Relaxed crystal structures

CoSO4·H2O (C2/c), relaxed in PBE:
{"group": "C2/c", "cell": {"a": 6.89, "b": 7.839, "c": 7.566, "beta": 115.37}, "sites": [["Co", "4c", 0.25, 0.25, 0], ["H", "8f", 0.0886, 0.0438, 0.7063], ["S", "4e", 0, 0.414, 0.25], ["O", "4e", 0, 0.8819, 0.25], ["O", "8f", 0.0198, 0.3053, 0.0978], ["O", "8f", 0.1977, 0.4749, 0.8418]]}

Cr(SO4)(OH) (C2/c), relaxed in PBE:
{"group": "C2/c", "cell": {"a": 6.869, "b": 7.915, "c": 7.339, "beta": 118.74}, "sites": [["Cr", "4c", 0.25, 0.25, 0], ["H", "4e", 0, 0.965, 0.25], ["S", "4e", 0, 0.4162, 0.25], ["O", "4e", 0, 0.842, 0.25], ["O", "8f", 0.0318, 0.3055, 0.1026], ["O", "8f", 0.2026, 0.4762, 0.8657]]}

Mn(SO4)(OH) (C2/c), relaxed in PBE:
{"group": "C2/c", "cell": {"a": 7.368, "b": 7.867, "c": 7.719, "beta": 123.9}, "sites": [["Mn", "4c", 0.25, 0.25, 0], ["H", "4e", 0, 0.9675, 0.25], ["S", "4e", 0, 0.4173, 0.25], ["O", "4e", 0, 0.8434, 0.25], ["O", "8f", 0.0242, 0.3138, 0.1061], ["O", "8f", 0.201, 0.4683, 0.8712]]}

Mn(SO4)(OH) (C2/c), relaxed in PBE:
{"group": "C2/c", "cell": {"a": 7.368, "b": 7.868, "c": 7.101, "beta": 115.55}, "sites": [["Mn", "4a", 0, 0, 0], ["H", "4e", 0, 0.2175, 0.25], ["S", "4e", 0, 0.6673, 0.25], ["O", "4e", 0, 0.0934, 0.25], ["O", "8f", 0.0799, 0.2182, 0.6289], ["O", "8f", 0.1681, 0.4361, 0.894]]}

CrSO4·H2O (C2/c), relaxed in PBE:
{"group": "C2/c", "cell": {"a": 7.102, "b": 7.756, "c": 7.913, "beta": 110.28}, "sites": [["Cr", "4c", 0.25, 0.25, 0], ["H", "8f", 0.0903, 0.0176, 0.7128], ["S", "4e", 0, 0.426, 0.25], ["O", "4e", 0, 0.9074, 0.25], ["O", "8f", 0.0362, 0.3152, 0.1111], ["O", "8f", 0.182, 0.4627, 0.8343]]}

Cr(OH)S (I41md), relaxed in PBE:
{"group": "I4_1md", "cell": {"a": 6.707, "c": 8.864}, "sites": [["Cr", "8b", 0, 0.2449, 0], ["O", "8b", 0, 0.3009, 0.24], ["H", "8b", 0, 0.1898, 0.312], ["S", "8b", 0, 0.2373, 0.7392]]}

CrHSeS (I41md), relaxed in PBE:
{"group": "I4_1md", "cell": {"a": 7.468, "c": 10.22}, "sites": [["Cr", "8b", 0, 0.2563, 0], ["S", "8b", 0, 0.2928, 0.2368], ["H", "8b", 0, 0.1501, 0.3204], ["Se", "8b", 0, 0.2311, 0.7548]]}

CrHSeS (Imma), relaxed in PBE:
{"group": "Imma", "cell": {"a": 7.533, "b": 7.337, "c": 9.966}, "sites": [["Cr", "4a", 0, 0, 0], ["Cr", "4c", 0.25, 0.25, 0.25], ["S", "8i", 0.2055, 0.25, 0.0126], ["H", "8i", 0.3392, 0.25, 0.9188], ["Se", "8h", 0, 0.0154, 0.2521]]}
